Relaxed surfaces of Mn2B (Fddd)

Miller indices refer to the conventional cell with roughly a = 4.1 Å, b = 7.1 Å, c = 14.3 Å. A slab's termination, or an adsorbate's site, needn't be the most stable one. Unless it was free, the lattice is the bulk crystal's, which may come from another functional.

A (013) slab with O added as an adsorbate (32 B, 64 Mn and 1 O atoms, net moment 10 μB), relaxed in RPBE with the first 48 atoms held:
97
Lattice="8.3304 0 0 0 13.0708 0 0 0 21.2945" pbc="T T F"
B 3.71 6.277 5.985
B 7.875 6.277 5.985
B 0.455 12.812 5.985
B 4.62 12.812 5.985
Mn 2.614 2.871 6.077
Mn 6.779 2.871 6.077
Mn 1.551 9.407 6.077
Mn 5.716 9.407 6.077
Mn 2.562 0.175 6.366
Mn 6.727 0.175 6.366
Mn 1.603 6.71 6.366
Mn 5.768 6.71 6.366
Mn 0.589 4.501 6.503
Mn 4.754 4.501 6.503
B 2.699 4.937 6.454
B 6.864 4.937 6.454
Mn 3.576 11.037 6.503
Mn 7.742 11.037 6.503
B 1.467 11.472 6.454
B 5.632 11.472 6.454
Mn 0.496 1.774 6.682
Mn 4.661 1.774 6.682
Mn 3.67 8.309 6.682
Mn 7.835 8.309 6.682
B 1.499 3.152 7.994
B 5.664 3.152 7.994
B 2.666 9.687 7.994
B 6.831 9.687 7.994
Mn 3.612 6.219 8.102
Mn 7.777 6.219 8.102
Mn 0.553 12.755 8.102
Mn 4.718 12.755 8.102
Mn 2.62 1.344 8.356
Mn 6.785 1.344 8.356
Mn 3.6 3.606 8.401
Mn 7.765 3.606 8.401
Mn 1.545 7.88 8.356
Mn 5.711 7.88 8.356
Mn 0.566 10.142 8.401
Mn 4.731 10.142 8.401
Mn 1.579 5.244 8.692
Mn 5.745 5.244 8.692
Mn 2.586 11.779 8.692
Mn 6.751 11.779 8.692
B 0.53 1.736 8.872
B 4.696 1.736 8.872
B 3.635 8.272 8.872
B 7.8 8.272 8.872
B 3.649 0.183 9.914
B 7.813 0.185 9.915
B 0.515 6.725 9.907
B 4.683 6.714 9.927
Mn 1.569 3.221 10.118
Mn 5.732 3.222 10.11
Mn 2.59 9.761 10.111
Mn 6.753 9.758 10.111
Mn 1.56 0.577 10.437
Mn 5.724 0.58 10.436
Mn 7.734 4.834 10.379
Mn 3.58 4.859 10.422
Mn 2.603 7.11 10.449
Mn 6.765 7.105 10.448
Mn 0.585 11.393 10.408
Mn 4.752 11.386 10.404
Mn 3.64 2.235 10.683
Mn 7.801 2.236 10.675
Mn 0.523 8.779 10.681
Mn 4.69 8.756 10.695
B 1.489 5.294 10.788
B 2.691 11.845 10.816
B 6.854 11.848 10.815
B 5.668 5.303 10.853
Mn 3.663 0.219 12.108
Mn 7.825 0.221 12.105
Mn 0.515 6.739 12.069
Mn 4.659 6.724 12.144
B 2.701 3.559 12.184
B 6.846 3.556 12.151
Mn 4.752 4.04 12.347
B 1.443 10.077 12.263
B 5.613 10.075 12.282
Mn 3.552 10.571 12.347
Mn 1.585 1.802 12.399
Mn 5.761 1.791 12.391
Mn 0.583 4.056 12.367
Mn 2.577 8.333 12.394
Mn 6.714 8.325 12.379
Mn 7.714 10.582 12.361
Mn 1.545 12.166 12.724
Mn 5.706 12.166 12.722
B 3.691 2.243 12.796
B 7.848 2.25 12.776
Mn 2.559 5.612 12.843
Mn 6.839 5.606 12.822
B 0.451 8.748 12.783
B 4.639 8.752 12.816
O 0.487 5.52 13.559

A (013) slab with CO added as an adsorbate (32 B, 1 C, 64 Mn and 1 O atoms, net moment 12.4 μB), relaxed in RPBE with the first 48 atoms held:
98
Lattice="8.3304 0 0 0 13.0708 0 0 0 21.2945" pbc="T T F"
B 3.71 6.277 5.985
B 7.875 6.277 5.985
B 0.455 12.812 5.985
B 4.62 12.812 5.985
Mn 2.614 2.871 6.077
Mn 6.779 2.871 6.077
Mn 1.551 9.407 6.077
Mn 5.716 9.407 6.077
Mn 2.562 0.175 6.366
Mn 6.727 0.175 6.366
Mn 1.603 6.71 6.366
Mn 5.768 6.71 6.366
Mn 0.589 4.501 6.503
Mn 4.754 4.501 6.503
B 2.699 4.937 6.454
B 6.864 4.937 6.454
Mn 3.576 11.037 6.503
Mn 7.742 11.037 6.503
B 1.467 11.472 6.454
B 5.632 11.472 6.454
Mn 0.496 1.774 6.682
Mn 4.661 1.774 6.682
Mn 3.67 8.309 6.682
Mn 7.835 8.309 6.682
B 1.499 3.152 7.994
B 5.664 3.152 7.994
B 2.666 9.687 7.994
B 6.831 9.687 7.994
Mn 3.612 6.219 8.102
Mn 7.777 6.219 8.102
Mn 0.553 12.755 8.102
Mn 4.718 12.755 8.102
Mn 2.62 1.344 8.356
Mn 6.785 1.344 8.356
Mn 3.6 3.606 8.401
Mn 7.765 3.606 8.401
Mn 1.545 7.88 8.356
Mn 5.711 7.88 8.356
Mn 0.566 10.142 8.401
Mn 4.731 10.142 8.401
Mn 1.579 5.244 8.692
Mn 5.745 5.244 8.692
Mn 2.586 11.779 8.692
Mn 6.751 11.779 8.692
B 0.53 1.736 8.872
B 4.696 1.736 8.872
B 3.635 8.272 8.872
B 7.8 8.272 8.872
B 3.654 0.187 9.915
B 7.815 0.187 9.912
B 0.511 6.725 9.914
B 4.677 6.724 9.914
Mn 1.579 3.218 10.12
Mn 5.74 3.224 10.112
Mn 2.595 9.752 10.103
Mn 6.762 9.76 10.113
Mn 1.565 0.577 10.442
Mn 5.733 0.581 10.45
Mn 3.578 4.854 10.412
Mn 7.745 4.854 10.407
Mn 2.599 7.12 10.443
Mn 6.765 7.123 10.446
Mn 0.586 11.383 10.389
Mn 4.748 11.381 10.416
Mn 3.651 2.236 10.695
Mn 7.799 2.239 10.687
Mn 0.524 8.778 10.688
Mn 4.683 8.784 10.69
B 1.474 5.311 10.817
B 5.64 5.318 10.816
B 2.686 11.845 10.806
B 6.857 11.845 10.813
Mn 3.68 0.205 12.114
Mn 7.864 0.196 12.101
Mn 0.502 6.755 12.103
Mn 4.667 6.763 12.104
B 5.62 10.089 12.244
B 2.725 3.533 12.276
B 6.882 3.533 12.289
B 1.454 10.105 12.281
Mn 5.783 1.783 12.379
Mn 0.614 4.032 12.362
Mn 4.787 4.058 12.375
Mn 2.558 8.338 12.393
Mn 6.733 8.336 12.397
Mn 3.549 10.606 12.394
Mn 7.737 10.601 12.371
Mn 1.622 1.756 12.452
Mn 1.559 12.179 12.603
Mn 2.623 5.637 12.723
Mn 6.789 5.635 12.725
Mn 5.731 12.191 12.705
B 3.737 2.223 12.799
B 7.861 2.203 12.803
B 0.478 8.764 12.801
B 4.637 8.765 12.8
C 1.72 12.565 14.406
O 1.802 12.801 15.544

A (013) slab with CO added as an adsorbate (32 B, 1 C, 64 Mn and 1 O atoms, net moment 9.7 μB), relaxed in RPBE with the first 48 atoms held:
98
Lattice="8.3304 0 0 0 13.0708 0 0 0 21.2945" pbc="T T F"
B 3.71 6.277 5.985
B 7.875 6.277 5.985
B 0.455 12.812 5.985
B 4.62 12.812 5.985
Mn 2.614 2.871 6.077
Mn 6.779 2.871 6.077
Mn 1.551 9.407 6.077
Mn 5.716 9.407 6.077
Mn 2.562 0.175 6.366
Mn 6.727 0.175 6.366
Mn 1.603 6.71 6.366
Mn 5.768 6.71 6.366
Mn 0.589 4.501 6.503
Mn 4.754 4.501 6.503
B 2.699 4.937 6.454
B 6.864 4.937 6.454
Mn 3.576 11.037 6.503
Mn 7.742 11.037 6.503
B 1.467 11.472 6.454
B 5.632 11.472 6.454
Mn 0.496 1.774 6.682
Mn 4.661 1.774 6.682
Mn 3.67 8.309 6.682
Mn 7.835 8.309 6.682
B 1.499 3.152 7.994
B 5.664 3.152 7.994
B 2.666 9.687 7.994
B 6.831 9.687 7.994
Mn 3.612 6.219 8.102
Mn 7.777 6.219 8.102
Mn 0.553 12.755 8.102
Mn 4.718 12.755 8.102
Mn 2.62 1.344 8.356
Mn 6.785 1.344 8.356
Mn 3.6 3.606 8.401
Mn 7.765 3.606 8.401
Mn 1.545 7.88 8.356
Mn 5.711 7.88 8.356
Mn 0.566 10.142 8.401
Mn 4.731 10.142 8.401
Mn 1.579 5.244 8.692
Mn 5.745 5.244 8.692
Mn 2.586 11.779 8.692
Mn 6.751 11.779 8.692
B 0.53 1.736 8.872
B 4.696 1.736 8.872
B 3.635 8.272 8.872
B 7.8 8.272 8.872
B 3.652 0.183 9.915
B 7.818 0.187 9.914
B 0.517 6.712 9.937
B 4.676 6.723 9.908
Mn 1.571 3.227 10.114
Mn 5.739 3.219 10.111
Mn 2.588 9.757 10.112
Mn 6.754 9.755 10.111
Mn 1.565 0.582 10.441
Mn 5.729 0.582 10.442
Mn 7.74 4.848 10.399
Mn 3.58 4.853 10.404
Mn 2.595 7.112 10.44
Mn 6.765 7.115 10.437
Mn 0.586 11.387 10.406
Mn 4.754 11.385 10.407
Mn 3.634 2.242 10.684
Mn 7.812 2.24 10.688
Mn 0.529 8.75 10.687
Mn 4.685 8.767 10.685
B 1.473 5.315 10.818
B 5.647 5.304 10.812
B 2.691 11.848 10.815
B 6.856 11.843 10.817
Mn 3.664 0.217 12.107
Mn 7.831 0.213 12.104
Mn 4.658 6.733 12.096
B 6.864 3.539 12.239
Mn 0.508 6.721 12.175
B 2.698 3.548 12.284
Mn 4.757 4.034 12.335
B 1.453 10.063 12.279
B 5.608 10.064 12.276
Mn 1.597 1.793 12.383
Mn 5.768 1.784 12.398
Mn 0.595 4.064 12.387
Mn 2.574 8.318 12.369
Mn 6.713 8.311 12.391
Mn 3.553 10.582 12.365
Mn 7.718 10.565 12.357
Mn 2.646 5.641 12.725
Mn 6.744 5.612 12.715
Mn 1.542 12.165 12.719
Mn 5.71 12.159 12.72
B 3.693 2.223 12.802
B 7.863 2.224 12.799
B 0.467 8.73 12.781
B 4.615 8.744 12.799
C 0.478 6.012 13.868
O 0.473 5.796 15.042

A (013) slab with CO added as an adsorbate (32 B, 1 C, 64 Mn and 1 O atoms, net moment 6.1 μB), relaxed in RPBE with the first 48 atoms held:
98
Lattice="8.3304 0 0 0 13.0708 0 0 0 21.2945" pbc="T T F"
B 3.71 6.277 5.985
B 7.875 6.277 5.985
B 0.455 12.812 5.985
B 4.62 12.812 5.985
Mn 2.614 2.871 6.077
Mn 6.779 2.871 6.077
Mn 1.551 9.407 6.077
Mn 5.716 9.407 6.077
Mn 2.562 0.175 6.366
Mn 6.727 0.175 6.366
Mn 1.603 6.71 6.366
Mn 5.768 6.71 6.366
Mn 0.589 4.501 6.503
Mn 4.754 4.501 6.503
B 2.699 4.937 6.454
B 6.864 4.937 6.454
Mn 3.576 11.037 6.503
Mn 7.742 11.037 6.503
B 1.467 11.472 6.454
B 5.632 11.472 6.454
Mn 0.496 1.774 6.682
Mn 4.661 1.774 6.682
Mn 3.67 8.309 6.682
Mn 7.835 8.309 6.682
B 1.499 3.152 7.994
B 5.664 3.152 7.994
B 2.666 9.687 7.994
B 6.831 9.687 7.994
Mn 3.612 6.219 8.102
Mn 7.777 6.219 8.102
Mn 0.553 12.755 8.102
Mn 4.718 12.755 8.102
Mn 2.62 1.344 8.356
Mn 6.785 1.344 8.356
Mn 3.6 3.606 8.401
Mn 7.765 3.606 8.401
Mn 1.545 7.88 8.356
Mn 5.711 7.88 8.356
Mn 0.566 10.142 8.401
Mn 4.731 10.142 8.401
Mn 1.579 5.244 8.692
Mn 5.745 5.244 8.692
Mn 2.586 11.779 8.692
Mn 6.751 11.779 8.692
B 0.53 1.736 8.872
B 4.696 1.736 8.872
B 3.635 8.272 8.872
B 7.8 8.272 8.872
B 3.649 0.18 9.914
B 7.814 0.186 9.919
B 0.512 6.72 9.913
B 4.679 6.715 9.918
Mn 1.578 3.219 10.102
Mn 5.746 3.221 10.104
Mn 2.587 9.753 10.112
Mn 6.752 9.755 10.115
Mn 1.558 0.578 10.444
Mn 5.723 0.578 10.441
Mn 3.582 4.849 10.41
Mn 7.752 4.854 10.397
Mn 2.597 7.106 10.437
Mn 6.761 7.116 10.437
Mn 0.588 11.384 10.408
Mn 4.753 11.383 10.408
Mn 3.624 2.243 10.682
Mn 7.807 2.253 10.691
Mn 0.52 8.754 10.693
Mn 4.685 8.756 10.69
B 1.483 5.291 10.828
B 5.669 5.314 10.814
B 2.695 11.843 10.814
B 6.861 11.848 10.815
Mn 3.672 0.215 12.101
Mn 7.836 0.219 12.111
Mn 0.495 6.723 12.115
Mn 4.661 6.695 12.125
B 2.694 3.566 12.186
B 6.849 3.57 12.186
Mn 4.747 3.997 12.307
B 5.615 10.047 12.295
B 1.449 10.053 12.289
Mn 1.598 1.787 12.431
Mn 5.763 1.781 12.421
Mn 0.573 4.032 12.4
Mn 2.561 8.31 12.382
Mn 6.722 8.311 12.382
Mn 3.556 10.57 12.37
Mn 7.717 10.573 12.362
Mn 1.55 12.143 12.722
Mn 5.713 12.149 12.716
B 3.708 2.242 12.8
B 7.846 2.243 12.799
Mn 2.605 5.626 12.765
Mn 6.785 5.628 12.752
B 0.459 8.732 12.804
B 4.63 8.714 12.804
C 0.601 4.683 14.101
O 0.606 4.964 15.247

A (010) slab with Mn2 beyond the crystal's formula (12 B and 26 Mn atoms), relaxed in r2SCAN:
38
Lattice="4.1515 0 0 -2.0758 7.2818 0 0 0 25.8241" pbc="T T F"
Mn -0.519 1.82 6.982
Mn -1.557 5.461 7.676
Mn 1.585 0.558 8.256
Mn 1.528 3.083 8.256
B -0.549 3.656 8.497
B 1.587 7.266 8.497
Mn 0.519 5.461 8.979
Mn -0.519 1.82 9.543
B 0.459 3.651 10.159
Mn 2.555 4.298 10.198
Mn -1.517 6.625 10.198
B 0.579 7.271 10.159
Mn 1.557 1.82 10.753
Mn 0.519 5.461 11.431
B 1.562 0.01 12.01
Mn 3.639 0.633 11.991
Mn -0.525 3.008 11.991
B 1.551 3.631 12.01
Mn -1.557 5.461 12.614
Mn 1.557 1.82 13.21
B 2.6 3.65 13.814
Mn 0.525 4.274 13.833
Mn 0.513 6.649 13.833
B -1.562 7.272 13.814
Mn -0.519 1.82 14.393
Mn -1.557 5.461 15.071
Mn 1.517 0.657 15.627
Mn 1.597 2.984 15.627
B 3.572 0.011 15.665
B -0.459 3.63 15.665
Mn 0.519 5.461 16.281
Mn -0.519 1.82 16.845
B 2.565 0.016 17.327
B 0.549 3.625 17.327
Mn 2.623 4.199 17.568
Mn -1.585 6.724 17.568
Mn 1.557 1.82 18.149
Mn 0.519 5.461 18.842

A (010) slab with Mn6 beyond the crystal's formula (22 B and 50 Mn atoms, net moment 5.3 μB), relaxed in r2SCAN:
72
Lattice="7.5718 0 0 2.2762 7.9849 0 0 0 25.8241" pbc="T T F"
Mn 7.998 7.973 7.082
Mn 2.448 2.02 7.665
Mn 3.603 5.975 7.67
Mn 5.117 2.371 8.231
Mn 8.622 5.502 8.196
Mn 6.166 6.367 8.248
Mn 7.46 1.534 8.395
B 3.929 0.564 8.452
B 5.045 4.512 8.502
B 2.156 7.479 8.466
Mn 1.902 0.022 8.975
Mn 2.994 3.995 8.972
Mn 6.84 3.973 9.493
Mn 5.655 0 9.558
Mn 1.293 2.315 10.136
B 4.786 3.569 10.136
B 0.127 0.435 10.159
Mn 3.59 1.733 10.183
Mn 4.723 5.72 10.19
Mn 2.476 6.289 10.172
B 5.915 7.552 10.162
B 1.302 4.495 10.272
Mn 7.382 5.986 10.742
Mn 6.232 2.006 10.752
Mn 1.897 0.02 11.428
Mn 3.061 3.991 11.437
Mn 4.536 0.332 11.99
B 7.983 1.501 12.001
B 4.502 2.487 12.02
Mn 7.956 3.645 12
Mn 5.674 4.325 11.984
B 9.128 5.477 11.98
B 5.642 6.498 11.99
Mn 9.09 7.66 11.983
Mn 2.451 2.005 12.613
Mn 3.607 5.996 12.602
Mn 6.25 1.995 13.207
Mn 7.38 5.992 13.192
Mn 0.747 0.328 13.829
B 4.215 1.506 13.794
Mn 4.166 3.668 13.828
Mn 1.914 4.339 13.839
B 5.332 5.494 13.824
B 1.861 6.473 13.759
Mn 5.32 7.657 13.825
B 0.726 2.519 13.857
Mn 6.795 3.999 14.371
Mn 7.962 7.976 14.397
Mn 2.491 1.993 15.055
Mn 3.59 6.003 15.066
Mn 7.37 1.715 15.624
Mn 5.124 2.266 15.631
B 8.543 3.475 15.569
B 5.059 4.435 15.645
Mn 6.255 6.271 15.626
B 3.943 0.426 15.683
Mn 8.57 5.69 15.67
B 9.72 7.556 15.712
Mn 1.892 0.021 16.262
Mn 3.042 3.981 16.351
Mn 6.838 4.043 16.817
Mn 5.682 0.002 16.881
B 7.7 0.485 17.336
B 4.839 3.468 17.339
B 5.898 7.474 17.323
Mn 4.764 5.603 17.537
Mn 3.68 1.638 17.596
Mn 1.288 2.429 17.567
Mn 2.33 6.296 17.67
Mn 6.327 2.049 18.14
Mn 7.248 6.016 18.218
Mn 4.153 7.879 18.798

A (010) slab with Mn12 beyond the crystal's formula (20 B and 52 Mn atoms), relaxed in r2SCAN:
72
Lattice="7.5718 0 0 2.2762 7.9849 0 0 0 25.8241" pbc="T T F"
Mn 7.781 7.882 6.912
Mn 7.855 3.302 7.523
Mn 2.516 1.874 7.593
Mn 3.638 6.036 7.646
Mn 7.539 0.798 8.086
Mn 5.213 2.328 8.209
Mn 8.664 5.647 8.276
Mn 6.214 6.323 8.262
B 3.98 0.511 8.499
B 5.058 4.511 8.49
Mn 2.99 3.961 8.884
Mn 4.257 7.938 9.03
Mn 6.807 4.031 9.601
Mn 7.963 7.954 9.601
Mn 1.288 2.306 10.094
B 4.779 3.553 10.108
Mn 3.623 1.7 10.162
Mn 4.747 5.7 10.188
Mn 2.476 6.321 10.151
B 5.969 7.53 10.205
B 0.157 0.467 10.282
B 1.29 4.483 10.264
Mn 6.233 1.992 10.75
Mn 7.395 5.982 10.782
Mn 1.913 0.011 11.437
Mn 3.045 3.978 11.385
B 7.975 1.457 11.886
B 1.558 5.439 11.898
Mn 4.542 0.32 12.017
B 4.496 2.464 12.044
Mn 7.949 3.632 12.01
Mn 5.666 4.303 12.006
B 5.647 6.463 12.032
Mn 9.093 7.626 12.022
Mn 2.44 2.016 12.594
Mn 3.58 5.994 12.602
Mn 6.268 1.991 13.223
Mn 7.407 5.969 13.23
Mn 0.755 0.359 13.802
B 4.201 1.522 13.792
Mn 4.182 3.682 13.818
Mn 1.899 4.353 13.814
B 5.351 5.521 13.78
Mn 5.307 7.665 13.807
B 8.29 2.546 13.926
B 1.873 6.528 13.938
Mn 6.803 4.007 14.439
Mn 7.935 7.974 14.387
Mn 2.454 2.003 15.042
Mn 3.615 5.993 15.074
B 9.691 7.518 15.542
B 3.879 0.455 15.619
Mn 5.101 2.285 15.636
B 8.558 3.502 15.559
Mn 7.371 1.664 15.673
B 5.069 4.433 15.715
Mn 8.56 5.678 15.73
Mn 6.225 6.285 15.662
Mn 1.885 0.031 16.223
Mn 3.04 3.955 16.224
Mn 5.591 0.046 16.794
Mn 6.858 4.024 16.94
B 4.789 3.474 17.334
B 5.868 7.474 17.326
Mn 1.185 2.339 17.548
Mn 3.634 1.661 17.563
Mn 4.634 5.658 17.614
Mn 2.309 7.186 17.737
Mn 6.21 1.949 18.178
Mn 7.333 6.11 18.231
Mn 1.996 4.683 18.304
Mn 2.065 0.104 18.912

A (010) slab with Mn10 beyond the crystal's formula (20 B and 50 Mn atoms), relaxed in r2SCAN:
70
Lattice="7.5718 0 0 2.2762 7.9849 0 0 0 25.8241" pbc="T T F"
Mn 5.679 0 7.043
Mn 2.533 1.978 7.606
Mn 3.529 6.007 7.606
Mn 7.466 1.606 8.189
Mn 5.038 2.493 8.211
Mn 8.596 5.492 8.211
Mn 6.168 6.379 8.189
B 3.933 0.539 8.496
B 2.129 7.446 8.496
Mn 1.893 0 8.953
Mn 3.031 3.992 8.965
Mn 6.817 3.992 9.519
Mn 5.679 0 9.557
B 0.142 0.406 10.125
Mn 1.273 2.294 10.148
Mn 4.79 5.691 10.148
B 5.92 7.579 10.125
Mn 3.564 1.722 10.184
Mn 2.499 6.263 10.184
B 4.764 3.493 10.265
B 1.298 4.492 10.265
Mn 6.26 1.977 10.742
Mn 7.374 6.008 10.742
Mn 1.893 0 11.43
Mn 3.031 3.992 11.448
Mn 4.532 0.328 11.99
B 7.984 1.5 12.04
B 4.513 2.506 11.965
Mn 7.951 3.641 11.997
Mn 5.683 4.344 11.997
B 9.121 5.479 11.965
B 5.649 6.485 12.04
Mn 9.102 7.657 11.99
Mn 2.454 1.994 12.621
Mn 3.608 5.991 12.621
Mn 6.24 1.994 13.203
Mn 7.394 5.991 13.203
Mn 0.746 0.328 13.834
B 4.199 1.5 13.785
Mn 4.165 3.641 13.827
Mn 1.898 4.344 13.827
B 1.864 6.485 13.785
Mn 5.316 7.657 13.834
B 0.727 2.506 13.859
B 5.335 5.479 13.859
Mn 5.679 0 14.394
Mn 6.817 3.992 14.376
Mn 2.474 1.977 15.083
Mn 3.588 6.008 15.083
Mn 7.349 1.722 15.641
B 8.55 3.493 15.559
B 5.084 4.492 15.559
Mn 6.285 6.263 15.641
B 3.928 0.406 15.699
Mn 5.058 2.294 15.676
Mn 8.575 5.691 15.676
B 9.706 7.579 15.699
Mn 1.893 0 16.268
Mn 3.031 3.992 16.305
Mn 5.679 0 16.871
Mn 6.817 3.992 16.859
B 7.719 0.539 17.328
B 5.915 7.446 17.328
Mn 3.68 1.606 17.635
Mn 1.252 2.493 17.614
Mn 4.81 5.492 17.614
Mn 2.382 6.379 17.635
Mn 6.319 1.978 18.218
Mn 7.315 6.007 18.218
Mn 1.893 0 18.781

A (010) slab with Mn6 beyond the crystal's formula (10 B and 26 Mn atoms), relaxed in r2SCAN:
36
Lattice="4.1515 0 0 -2.0758 7.2818 0 0 0 25.1903" pbc="T T F"
Mn 0.553 4.165 7.047
Mn 0.485 6.758 7.047
Mn -0.519 1.82 7.707
Mn -1.557 5.461 8.211
B 3.634 0.017 9.04
Mn 1.578 0.662 8.956
Mn 1.535 2.979 8.956
B -0.521 3.624 9.04
Mn 0.519 5.461 9.544
Mn -0.519 1.82 10.197
B 0.492 3.648 10.746
B 0.546 7.275 10.746
Mn 2.578 4.299 10.762
Mn -1.541 6.624 10.762
Mn 1.557 1.82 11.389
Mn 0.519 5.461 11.995
Mn 3.633 0.627 12.595
Mn -0.519 3.014 12.595
B 1.557 3.643 12.596
B -0.519 7.279 12.596
Mn -1.557 5.461 13.196
Mn 1.557 1.82 13.802
B 2.622 3.648 14.444
Mn 0.535 4.299 14.429
Mn 0.503 6.624 14.429
B -1.584 7.275 14.444
Mn -0.519 1.82 14.994
Mn -1.557 5.461 15.646
B 3.631 0.017 16.151
Mn 1.536 0.662 16.234
Mn 1.578 2.979 16.234
B -0.517 3.624 16.151
Mn 0.519 5.461 16.98
Mn -0.519 1.82 17.484
Mn 2.561 4.165 18.144
Mn -1.523 6.757 18.144

A (010) slab with B beyond the crystal's formula (24 B and 46 Mn atoms), relaxed in r2SCAN:
70
Lattice="4.1515 0 0 0 14.5635 0 0 0 24.5565" pbc="T T F"
Mn 3.632 1.818 7.086
Mn 2.545 4.185 7.597
Mn 2.554 6.815 7.599
Mn 0.565 11.389 7.604
Mn 0.568 14.016 7.602
B 2.629 0.035 7.899
B 0.484 3.603 7.895
B 0.449 7.292 7.979
B 2.671 10.914 7.987
Mn 3.635 9.102 8.321
Mn 1.556 1.818 8.361
Mn 0.508 5.461 8.817
Mn 2.603 12.743 8.826
B 1.648 0.025 9.518
B 1.463 3.615 9.512
Mn 3.699 0.658 9.583
Mn 3.565 2.981 9.58
B 3.658 7.291 9.567
Mn 1.578 7.959 9.562
Mn 1.54 10.238 9.561
B 3.61 10.913 9.578
Mn 2.576 5.44 10.091
Mn 0.536 12.768 10.096
Mn 1.557 1.82 10.815
Mn 3.632 9.098 10.806
B 2.601 7.268 11.348
B 0.491 10.939 11.309
B 2.596 3.649 11.401
Mn 0.511 4.274 11.353
Mn 0.527 6.638 11.355
Mn 2.573 11.556 11.367
Mn 2.608 13.934 11.364
B 0.521 14.552 11.399
Mn 3.633 1.816 11.997
Mn 1.557 9.114 11.992
Mn 2.595 5.466 12.56
Mn 0.519 12.731 12.564
B 3.627 0.013 13.208
Mn 1.55 0.643 13.201
Mn 1.565 3.007 13.203
B 3.631 3.632 13.155
B 1.554 7.293 13.158
Mn 3.619 7.911 13.192
Mn 3.654 10.289 13.189
B 1.585 10.906 13.248
Mn 0.519 5.461 13.741
Mn 2.595 12.746 13.751
Mn 3.652 1.841 14.466
Mn 1.54 9.077 14.461
B 0.613 3.667 15.044
Mn 2.662 4.3 14.977
Mn 2.529 6.623 14.973
B 0.428 7.256 15.038
B 2.617 10.932 14.978
Mn 0.537 11.607 14.996
Mn 0.498 13.886 14.994
B 2.569 14.554 14.99
Mn 1.568 1.82 15.739
Mn 3.624 9.102 15.73
Mn 0.52 5.463 16.196
Mn 2.593 12.743 16.235
B 3.557 10.931 16.569
B 1.627 14.552 16.577
B 1.592 3.679 16.662
B 3.598 7.246 16.658
Mn 3.674 0.467 16.958
Mn 3.683 3.096 16.959
Mn 1.508 7.829 16.955
Mn 1.511 10.456 16.953
Mn 2.595 5.463 17.47

A (010) slab with Mn16 beyond the crystal's formula (8 B and 32 Mn atoms, net moment 0.6 μB), relaxed in r2SCAN:
40
Lattice="4.1515 0 0 -2.0758 7.2818 0 0 0 28.1933" pbc="T T F"
Mn -0.088 1.914 7.004
Mn 2.33 6.354 7.368
Mn 1.627 3.643 8.14
Mn 2.018 0.946 8.338
Mn 0.316 5.65 8.818
Mn -0.124 0.432 9.464
Mn -0.535 3.066 9.457
Mn 2.506 5.407 10.124
Mn 1.562 1.873 10.726
Mn 0.495 4.277 11.288
Mn 0.487 6.701 11.263
B 2.583 3.668 11.439
B 0.514 0.014 11.461
Mn -0.511 1.856 11.925
Mn 2.586 5.488 12.556
B 3.642 0.029 13.073
B -0.543 3.666 13.099
Mn 1.561 0.672 13.177
Mn 1.536 3.047 13.184
Mn 0.507 5.491 13.742
Mn -0.524 1.844 14.373
B 2.554 0.015 15.024
B 0.528 3.681 15.035
Mn 2.603 4.325 14.968
Mn -1.606 6.688 14.961
Mn 1.57 1.866 15.561
Mn 0.471 5.484 16.205
B 1.585 0.043 16.684
B 1.54 3.666 16.696
Mn -0.479 3.03 16.826
Mn 3.674 0.594 16.859
Mn 2.518 5.456 17.485
Mn 1.764 1.918 18.056
Mn 0.208 6.818 18.715
Mn 0.404 4.259 18.753
Mn -0.139 1.56 19.457
Mn 2.183 6.171 20.089
Mn 2.222 3.444 20.254
Mn 2.014 0.775 20.963
Mn 0.107 5.242 21.258

A (010) slab with Mn8 beyond the crystal's formula (10 B and 28 Mn atoms), relaxed in r2SCAN:
38
Lattice="4.1515 0 0 -2.0758 7.2818 0 0 0 26.3749" pbc="T T F"
Mn 0.519 5.461 7.059
Mn 3.769 0.518 7.607
Mn -0.655 3.122 7.607
Mn -1.557 5.461 8.425
Mn 1.557 1.82 8.823
Mn 0.495 4.273 9.516
Mn 0.542 6.65 9.516
B 2.597 3.652 9.662
B -1.559 7.27 9.662
Mn -0.519 1.82 10.129
Mn -1.557 5.461 10.82
B 3.647 0.011 11.317
B -0.534 3.63 11.317
Mn 1.574 0.659 11.374
Mn 1.54 2.982 11.374
Mn 0.519 5.461 11.968
Mn -0.519 1.82 12.588
B 2.595 0 13.187
B 0.519 3.641 13.187
Mn 2.595 4.261 13.187
Mn -1.557 6.662 13.187
Mn 1.557 1.82 13.787
Mn 0.519 5.461 14.406
Mn 3.616 0.659 15
Mn -0.502 2.982 15
B 1.542 0.011 15.058
B 1.571 3.63 15.058
Mn -1.557 5.461 15.555
Mn 1.557 1.82 16.246
B 2.592 3.652 16.713
B -1.554 7.27 16.713
Mn 0.543 4.273 16.858
Mn 0.495 6.65 16.858
Mn -0.519 1.82 17.551
Mn -1.557 5.461 17.949
Mn 1.421 0.518 18.768
Mn 1.693 3.122 18.768
Mn 0.519 5.461 19.315
